Relaxed structures from a DFT study of Mn on Ti's site at the stacking fault on (001) in TiSi2 (Fddd)

They can include metastable forms and reference structures, such as a clean host or a free molecule. Learned potentials proposed many of the starting structures, and made any amorphous part.

A guest at one site (MnSi72Ti35, net moment 1.7 μB), relaxed in r2SCAN:
108
Lattice="7.1151 4.1322 0 -7.1573 4.1322 0 -1.1788 -2.0661 25.6527" pbc="T T T"
Si 1.158 0.673 1.024
Ti -1.199 2.066 1.012
Ti 3.552 2.07 1.009
Si -3.559 3.458 1.025
Si 1.205 3.461 1.013
Si 5.957 3.453 1.012
Si -1.243 4.809 1.012
Si 3.511 4.801 1.013
Ti 1.165 6.195 1.009
Si 0.016 1.392 3.149
Si -2.416 2.738 3.15
Ti -4.781 4.129 3.147
Ti -0.023 4.129 3.143
Ti 4.735 4.13 3.143
Si -2.385 5.524 3.146
Si -0.057 6.869 3.145
Si 2.339 2.735 3.151
Si 2.376 5.526 3.152
Ti 0 -0.002 5.279
Si -2.361 1.385 5.278
Si 2.398 1.387 5.278
Si -4.798 2.739 5.278
Si -0.039 2.741 5.278
Si 4.716 2.74 5.277
Ti -2.398 4.132 5.279
Ti 2.359 4.131 5.283
Si -0.001 5.518 5.277
Si -1.231 0.67 7.416
Ti -3.58 2.062 7.398
Ti 1.178 2.063 7.398
Si -5.927 3.457 7.415
Si -1.169 3.456 7.416
Si 3.59 3.455 7.415
Si -3.63 4.802 7.416
Si 1.126 4.803 7.415
Ti -1.222 6.194 7.399
Si 1.152 0.687 9.556
Ti -1.197 2.064 9.567
Ti 3.56 2.064 9.567
Si -3.55 3.436 9.556
Si 1.208 3.436 9.556
Si 5.966 3.436 9.556
Si -1.247 4.821 9.557
Si 3.511 4.82 9.557
Ti 1.16 6.197 9.566
Si 0.018 1.328 11.711
Si -2.415 2.8 11.709
Si 2.343 2.801 11.708
Ti -4.777 4.129 11.686
Ti -0.019 4.129 11.686
Ti 4.738 4.129 11.685
Si -2.381 5.462 11.711
Si 2.375 5.462 11.711
Si -0.056 6.933 11.709
Si -1.215 0.738 13.862
Ti -3.581 2.069 13.89
Ti 1.177 2.07 13.886
Si -5.943 3.398 13.865
Si -1.185 3.396 13.865
Si 3.57 3.397 13.863
Si -3.619 4.871 13.863
Si 1.14 4.871 13.864
Ti -1.221 6.202 13.889
Ti -0.003 0.002 16.008
Si -2.351 1.376 16.016
Si 2.409 1.376 16.015
Si -4.81 2.764 16.021
Si -0.054 2.764 16.015
Si 4.706 2.764 16.017
Ti -2.403 4.135 16.004
Ti 2.356 4.135 16.008
Si 0.008 5.51 16.02
Si -2.433 2.742 18.146
Si -2.367 5.528 18.145
Ti -2.377 0.004 18.179
Si -4.73 1.4 18.16
Si 0.039 1.4 18.159
Si -7.185 2.738 18.16
Si 2.318 2.739 18.159
Ti -4.778 4.144 18.184
Ti -0.02 4.128 18.183
Si -1.139 -0.659 20.286
Si -3.617 0.665 20.287
Si 1.146 0.693 20.332
Ti -5.959 2.067 20.31
Ti -1.209 2.06 20.283
Ti 3.563 2.075 20.284
Si 1.212 3.445 20.331
Si -3.567 3.456 20.284
Si -1.233 4.815 20.284
Si -1.229 0.669 22.413
Ti -3.577 2.071 22.417
Mn 1.181 2.069 22.419
Si -5.942 3.45 22.429
Si -1.191 3.462 22.398
Si 3.586 3.466 22.413
Si -3.608 4.807 22.398
Si 1.144 4.817 22.429
Ti -1.218 6.199 22.417
Ti -0.011 -0.004 24.543
Si -2.34 1.401 24.545
Si 2.392 1.409 24.501
Si -4.791 2.746 24.547
Si -0.035 2.723 24.501
Si 4.697 2.732 24.544
Ti -2.402 4.131 24.517
Ti 2.366 4.133 24.544
Si -0.008 5.518 24.548

A guest at one site (MnSi72Ti35, net moment 1.7 μB), relaxed in r2SCAN:
108
Lattice="7.1151 4.1322 0 -7.1573 4.1322 0 -1.1788 -2.0661 25.6527" pbc="T T T"
Si 1.16 0.673 1.022
Ti -1.199 2.067 1.025
Ti 3.559 2.066 1.024
Si -3.56 3.457 1.022
Si 1.198 3.458 1.023
Si 5.955 3.457 1.022
Si -1.241 4.806 1.022
Si 3.516 4.806 1.022
Ti 1.158 6.199 1.023
Si 0.017 1.389 3.158
Si -2.418 2.739 3.159
Si 2.34 2.739 3.158
Ti -4.78 4.13 3.156
Ti -0.023 4.129 3.156
Ti 4.734 4.13 3.154
Si -2.382 5.522 3.158
Si 2.375 5.523 3.158
Si -0.06 6.871 3.158
Ti 0.001 -0.001 5.292
Si -2.359 1.387 5.289
Si 2.397 1.387 5.291
Si -4.798 2.738 5.289
Si -0.039 2.739 5.291
Si 4.716 2.739 5.288
Ti -2.399 4.131 5.293
Ti 2.359 4.131 5.291
Si -0.001 5.519 5.288
Si -1.232 0.674 7.428
Ti -3.58 2.059 7.411
Ti 1.177 2.061 7.415
Si -5.924 3.455 7.428
Si -1.168 3.455 7.429
Si 3.59 3.451 7.428
Si -3.632 4.804 7.43
Si 1.127 4.804 7.428
Ti -1.221 6.197 7.41
Si 1.146 0.68 9.569
Ti -1.188 2.067 9.586
Ti 3.553 2.061 9.587
Si -3.547 3.433 9.562
Si 1.218 3.444 9.568
Si 5.963 3.443 9.568
Si -1.247 4.823 9.562
Si 3.515 4.812 9.569
Ti 1.162 6.196 9.581
Si -2.41 2.784 11.708
Ti -4.777 4.117 11.689
Ti -0.017 4.139 11.688
Ti 4.739 4.128 11.707
Si 2.372 5.438 11.712
Si -2.384 5.476 11.709
Si -0.052 6.954 11.71
Si 0.037 1.328 11.754
Si 2.325 2.8 11.752
Si -1.182 3.416 13.848
Si -3.62 4.853 13.845
Si -1.222 0.72 13.867
Ti -3.58 2.072 13.883
Mn 1.176 2.072 13.882
Si -5.945 3.369 13.863
Si 3.574 3.418 13.869
Si 1.141 4.899 13.861
Ti -1.223 6.202 13.883
Ti -0.01 -0.001 15.997
Si -2.336 1.391 16.008
Si 2.398 1.402 15.964
Si -0.046 2.739 15.967
Si -4.808 2.767 16.006
Si 4.689 2.75 16.008
Ti -2.403 4.134 15.971
Ti 2.361 4.138 15.997
Si 0.003 5.506 16.005
Si -4.726 1.398 18.146
Si 0.036 1.397 18.14
Si -7.191 2.741 18.146
Si -2.432 2.748 18.136
Si 2.321 2.741 18.139
Ti -4.784 4.142 18.148
Ti -0.014 4.131 18.149
Si -2.368 5.523 18.135
Ti -2.378 0.004 18.152
Si -1.16 -0.672 20.277
Si -3.597 0.679 20.277
Si 1.158 0.676 20.279
Ti -5.959 2.067 20.273
Ti -1.202 2.067 20.271
Ti 3.557 2.067 20.272
Si -3.562 3.461 20.273
Si 1.199 3.462 20.279
Si -1.239 4.809 20.273
Si -1.216 0.677 22.407
Ti -3.576 2.069 22.409
Ti 1.18 2.069 22.413
Si -5.94 3.459 22.407
Si -1.181 3.46 22.406
Si 3.574 3.458 22.407
Si -3.619 4.808 22.406
Si 1.139 4.808 22.407
Ti -1.221 6.2 22.409
Ti -0.001 0 24.54
Si -2.359 1.393 24.543
Si 2.398 1.392 24.543
Si -4.797 2.74 24.543
Si -0.041 2.741 24.543
Si 4.717 2.741 24.543
Ti -2.401 4.131 24.541
Ti 2.356 4.132 24.539
Si -0.003 5.526 24.543

A guest at one site (MnSi72Ti35, net moment 1.8 μB), relaxed in r2SCAN:
108
Lattice="7.1151 4.1322 0 -7.1573 4.1322 0 -1.1788 -2.0661 25.6527" pbc="T T T"
Si 1.161 0.674 1.019
Ti -1.198 2.066 1.021
Ti 3.559 2.067 1.021
Si -3.559 3.456 1.02
Si 1.198 3.457 1.019
Si 5.955 3.457 1.019
Si -1.24 4.807 1.019
Si 3.518 4.807 1.019
Ti 1.159 6.199 1.022
Si 0.017 1.39 3.155
Si -2.417 2.74 3.155
Si 2.341 2.739 3.154
Ti -4.78 4.13 3.151
Ti -0.022 4.131 3.15
Ti 4.735 4.13 3.151
Si -2.382 5.522 3.154
Si 2.375 5.522 3.155
Si -0.059 6.872 3.155
Ti 0.001 0 5.287
Si -2.36 1.387 5.286
Si 2.398 1.387 5.284
Si -4.797 2.74 5.285
Si -0.042 2.74 5.284
Si 4.717 2.74 5.285
Ti -2.399 4.132 5.288
Ti 2.358 4.131 5.287
Si -0.003 5.519 5.284
Si -1.231 0.671 7.424
Ti -3.58 2.062 7.408
Ti 1.177 2.063 7.405
Si -5.927 3.456 7.424
Si -1.169 3.455 7.423
Si 3.589 3.456 7.423
Si -3.632 4.802 7.424
Si 1.127 4.803 7.423
Ti -1.223 6.194 7.406
Si 1.151 0.688 9.562
Ti -1.197 2.064 9.578
Ti 3.56 2.064 9.577
Si -3.553 3.437 9.567
Si 1.207 3.435 9.562
Si 5.965 3.437 9.562
Si -1.246 4.82 9.563
Si 3.512 4.819 9.567
Ti 1.159 6.196 9.576
Si 0.019 1.318 11.716
Si -2.419 2.795 11.719
Si 2.342 2.801 11.71
Ti -4.785 4.132 11.7
Ti -0.02 4.13 11.695
Ti 4.744 4.127 11.7
Si -2.382 5.462 11.711
Si 2.378 5.466 11.72
Si -0.058 6.944 11.714
Si -1.191 0.741 13.9
Ti -3.581 2.07 13.91
Ti 1.177 2.078 13.888
Si -5.97 3.394 13.902
Si -1.189 3.379 13.859
Si 3.577 3.401 13.866
Si -3.625 4.867 13.863
Si 1.142 4.889 13.857
Ti -1.223 6.194 13.887
Mn -0.004 0.001 16.005
Si -2.362 1.372 16.022
Si 2.419 1.388 16.009
Si -4.8 2.768 16.023
Si -0.044 2.78 16.001
Si 4.691 2.752 16.01
Ti -2.404 4.131 16
Ti 2.354 4.136 16
Si -0.003 5.493 16
Si -4.736 1.393 18.149
Si 0.04 1.383 18.1
Si -2.421 2.744 18.149
Si 2.309 2.729 18.149
Si -7.197 2.755 18.101
Ti -0.019 4.136 18.147
Si -2.35 5.541 18.148
Ti -2.382 -0.005 18.163
Ti -4.771 4.144 18.163
Si -1.152 -0.671 20.275
Si -3.598 0.68 20.286
Si 1.154 0.676 20.275
Ti -5.959 2.074 20.264
Ti -1.199 2.06 20.264
Ti 3.557 2.067 20.27
Si -3.557 3.457 20.286
Si 1.197 3.462 20.276
Si -1.237 4.809 20.275
Si -1.221 0.676 22.408
Ti -3.576 2.068 22.413
Ti 1.181 2.068 22.408
Si -5.934 3.459 22.408
Si -1.181 3.456 22.403
Si 3.578 3.458 22.406
Si -3.618 4.809 22.407
Si 1.14 4.811 22.403
Ti -1.219 6.201 22.408
Ti 0 -0.001 24.54
Si -2.358 1.392 24.542
Si 2.397 1.392 24.542
Si -4.798 2.741 24.541
Si -0.039 2.74 24.54
Si 4.719 2.741 24.542
Ti -2.399 4.132 24.537
Ti 2.356 4.132 24.537
Si -0.001 5.525 24.541

A guest at one site (MnSi72Ti35, net moment 1.7 μB), relaxed in r2SCAN:
108
Lattice="7.1151 4.1322 0 -7.1573 4.1322 0 -1.1788 -2.0661 25.6527" pbc="T T T"
Si 1.161 0.675 1.017
Ti -1.198 2.067 1.019
Ti 3.559 2.066 1.022
Si -3.56 3.457 1.018
Si 1.199 3.456 1.016
Si 5.954 3.455 1.017
Si -1.241 4.806 1.017
Si 3.517 4.805 1.017
Ti 1.158 6.197 1.018
Ti -4.78 4.13 3.149
Ti -0.023 4.129 3.149
Ti 4.734 4.129 3.148
Si 0.017 1.389 3.153
Si -2.417 2.738 3.153
Si 2.34 2.739 3.152
Si -2.384 5.521 3.152
Si 2.373 5.522 3.152
Si -0.059 6.871 3.152
Ti 0 -0.002 5.285
Si -2.362 1.386 5.283
Si 2.397 1.386 5.283
Si -4.798 2.739 5.283
Si -0.041 2.739 5.283
Si 4.716 2.739 5.282
Ti -2.4 4.131 5.284
Ti 2.357 4.131 5.284
Si -0.003 5.518 5.282
Si -1.232 0.67 7.422
Ti -3.581 2.062 7.405
Ti 1.177 2.061 7.405
Si -5.926 3.455 7.421
Si -1.169 3.455 7.421
Si 3.588 3.456 7.421
Si -3.632 4.802 7.421
Si 1.126 4.802 7.421
Ti -1.224 6.194 7.403
Si 1.153 0.685 9.564
Ti -1.198 2.063 9.573
Ti 3.559 2.064 9.573
Si -3.55 3.438 9.564
Si 1.208 3.436 9.561
Si 5.967 3.436 9.561
Si -1.25 4.819 9.562
Si 3.51 4.819 9.562
Ti 1.161 6.194 9.573
Si 0.019 1.329 11.717
Si -2.416 2.8 11.716
Si 2.339 2.799 11.717
Ti -4.778 4.128 11.696
Ti -0.018 4.132 11.69
Ti 4.736 4.126 11.691
Si -2.381 5.461 11.716
Si 2.379 5.462 11.718
Si -0.058 6.932 11.715
Si -1.221 0.74 13.86
Ti -3.581 2.081 13.9
Ti 1.177 2.06 13.9
Si -5.946 3.387 13.871
Si -1.184 3.397 13.86
Si 3.562 3.397 13.871
Si -3.616 4.883 13.869
Si 1.148 4.871 13.869
Ti -1.224 6.203 13.895
Ti -0.013 -0.002 16.001
Si -2.363 1.375 16.009
Si 4.689 2.747 16.013
Si -0.042 2.768 16.009
Ti -2.394 4.141 16.002
Ti 2.354 4.135 16.03
Si 0.022 5.527 16.011
Si 2.42 1.365 16.052
Si -4.823 2.777 16.053
Si 0.024 1.395 18.132
Si -7.202 2.735 18.15
Si -2.421 2.745 18.132
Si -2.353 5.536 18.15
Ti -2.376 0.005 18.165
Si -4.734 1.387 18.163
Si 2.337 2.752 18.163
Mn -4.775 4.137 18.164
Ti -0.017 4.137 18.165
Si 1.166 0.661 20.236
Si -3.563 3.478 20.237
Si -1.136 -0.664 20.284
Si -3.589 0.686 20.285
Ti -5.966 2.065 20.282
Ti -1.2 2.067 20.255
Ti 3.567 2.069 20.282
Si 1.192 3.452 20.285
Si -1.261 4.803 20.283
Si -1.22 0.68 22.402
Ti -3.583 2.073 22.399
Ti 1.189 2.065 22.4
Si -5.931 3.464 22.403
Si -1.178 3.456 22.401
Si 3.577 3.461 22.416
Si -3.623 4.804 22.403
Si 1.139 4.807 22.415
Ti -1.218 6.201 22.405
Ti 0 -0.001 24.534
Si -2.361 1.394 24.536
Si 2.4 1.396 24.542
Si -4.799 2.736 24.542
Si -0.038 2.738 24.536
Si 4.72 2.74 24.541
Ti -2.4 4.131 24.534
Ti 2.357 4.131 24.539
Si -0.002 5.526 24.54

A guest at one site (MnSi72Ti35, net moment 1.6 μB), relaxed in r2SCAN:
108
Lattice="7.1151 4.1322 0 -7.1573 4.1322 0 -1.1788 -2.0661 25.6527" pbc="T T T"
Si 1.148 0.688 0.977
Ti -1.206 2.059 1.025
Ti 3.566 2.074 1.025
Si 1.21 3.444 0.976
Si -3.567 3.454 1.024
Si 5.974 3.47 1.02
Si -1.232 4.809 1.023
Si 3.499 4.793 1.021
Ti 1.159 6.199 0.998
Si 0.024 1.393 3.147
Si 2.335 2.735 3.146
Ti -4.78 4.137 3.135
Ti -0.022 4.123 3.135
Ti 4.735 4.129 3.138
Si 2.373 5.526 3.145
Si -0.058 6.868 3.145
Si -2.419 2.739 3.158
Si -2.381 5.522 3.158
Ti 0.001 -0.001 5.277
Si -2.359 1.384 5.277
Si 2.402 1.386 5.279
Si -4.799 2.742 5.273
Si -0.045 2.74 5.279
Si 4.716 2.741 5.277
Ti -2.399 4.131 5.281
Ti 2.359 4.131 5.276
Si -0.001 5.516 5.273
Si -1.229 0.671 7.415
Ti -3.581 2.062 7.395
Ti 1.178 2.062 7.398
Si -5.925 3.457 7.414
Si -1.168 3.456 7.414
Si 3.587 3.456 7.414
Si -3.632 4.803 7.415
Si 1.127 4.801 7.413
Ti -1.221 6.195 7.395
Si 1.153 0.688 9.555
Ti -1.197 2.063 9.564
Ti 3.559 2.065 9.565
Si -3.551 3.434 9.554
Si 1.208 3.436 9.553
Si 5.965 3.436 9.554
Si -1.247 4.822 9.554
Si 3.51 4.82 9.554
Ti 1.16 6.196 9.566
Si 0.018 1.33 11.709
Si -2.414 2.799 11.707
Si 2.342 2.801 11.707
Ti -4.777 4.129 11.683
Ti -0.019 4.13 11.682
Ti 4.737 4.129 11.683
Si -2.382 5.462 11.709
Si 2.375 5.461 11.71
Si -0.057 6.933 11.707
Si -1.218 0.739 13.86
Ti -3.58 2.07 13.886
Ti 1.177 2.069 13.887
Si -5.943 3.398 13.863
Si -1.186 3.398 13.861
Si 3.571 3.399 13.862
Si -3.618 4.869 13.86
Si 1.14 4.868 13.86
Ti -1.223 6.202 13.887
Ti -0.003 0.003 16.002
Si -2.351 1.378 16.016
Si 2.403 1.376 16.015
Si -4.809 2.763 16.016
Si -0.052 2.762 16.015
Si 4.708 2.765 16.015
Ti -2.403 4.134 16.005
Ti 2.355 4.135 16.005
Si 0.005 5.511 16.014
Ti -2.378 0.004 18.175
Si -4.728 1.398 18.159
Si 0.034 1.4 18.152
Si -7.192 2.738 18.152
Si -2.43 2.74 18.159
Si 2.327 2.74 18.154
Ti -4.778 4.136 18.176
Ti -0.02 4.136 18.17
Si -2.369 5.53 18.154
Si -1.153 -0.669 20.294
Si -3.601 0.684 20.296
Si 1.152 0.676 20.294
Ti -5.965 2.071 20.299
Ti -1.195 2.063 20.299
Ti 3.557 2.068 20.295
Si -3.556 3.455 20.296
Si 1.2 3.46 20.283
Si -1.242 4.81 20.282
Ti -3.576 2.069 22.444
Ti 1.191 2.071 22.417
Si -1.189 3.453 22.411
Si 3.597 3.468 22.415
Si -3.638 4.799 22.414
Si 1.147 4.815 22.412
Ti -1.229 6.199 22.417
Si -1.213 0.659 22.459
Si -5.943 3.476 22.459
Mn -0.001 -0.002 24.544
Si 2.411 1.399 24.546
Si -0.037 2.749 24.531
Si 4.706 2.735 24.546
Ti -2.4 4.129 24.544
Ti 2.355 4.134 24.544
Si -0.006 5.517 24.531
Si -2.369 1.392 24.562
Si -4.788 2.74 24.561
